Relaxed crystal structures

HfTi3Os4 (Im-3m), relaxed in r2SCAN:
{"group": "Im-3m", "cell": {"a": 6.252}, "sites": [["Hf", "2a", 0, 0, 0], ["Ti", "6b", 0, 0.5, 0.5], ["Os", "8c", 0.25, 0.25, 0.25]]}
